Relaxed structures: Mo2P2O

Films of Mo2P2O with (0001) faces were cut to different thicknesses. Each has the bulk's composition, and bare surfaces. Indices refer to the conventional cell of the ordered crystal (R-3m). The in-plane lattice was held at the bulk's, and all atoms relaxed.

Mo2P2O (R-3m), relaxed in LDA (Quantum ESPRESSO):
{"group": "R-3m", "cell": {"a": 4.013, "c": 18.636}, "sites": [["Mo", "6c", 0, 0, 0.3986], ["O", "3b", 0, 0, 0.5], ["P", "6c", 0, 0, 0.265]]}

The (0001) surface of Mo2P2O (R-3m), 6.2 Å film, relaxed in LDA (Quantum ESPRESSO):
5
Lattice="4.0132 0 0 -2.0066 3.4756 0 0 0 16.7831" pbc="T T F"
P 0 2.317 6.073
Mo 2.007 1.159 6.583
O 2.007 1.159 8.392
Mo 2.007 1.159 10.2
P 0 0 10.71

The (0001) surface of Mo2P2O (R-3m), 12.4 Å film, relaxed in LDA (Quantum ESPRESSO):
10
Lattice="4.0132 0 0 -2.0066 3.4756 0 0 0 22.9967" pbc="T T F"
P 0 2.317 6.066
Mo 2.007 1.159 6.62
O 2.007 1.159 8.362
P 0 0 10.187
Mo 2.007 1.159 10.375
Mo 0 0 12.622
P 2.007 1.159 12.81
O 0 0 14.634
Mo 0 0 16.377
P 0 2.317 16.931

The (0001) surface of Mo2P2O (R-3m), 18.6 Å film, relaxed in LDA (Quantum ESPRESSO):
15
Lattice="4.0132 0 0 -2.0066 3.4756 0 0 0 29.2103" pbc="T T F"
P 0 2.317 6.073
Mo 2.007 1.159 6.625
O 2.007 1.159 8.363
P 0 0 10.228
Mo 2.007 1.159 10.39
Mo 0 0 12.718
P 2.007 1.159 12.82
O 0 0 14.605
P 0 2.317 16.39
Mo 0 0 16.492
Mo 0 2.317 18.82
P 0 0 18.982
O 0 2.317 20.847
Mo 0 2.317 22.585
P 2.007 1.159 23.138
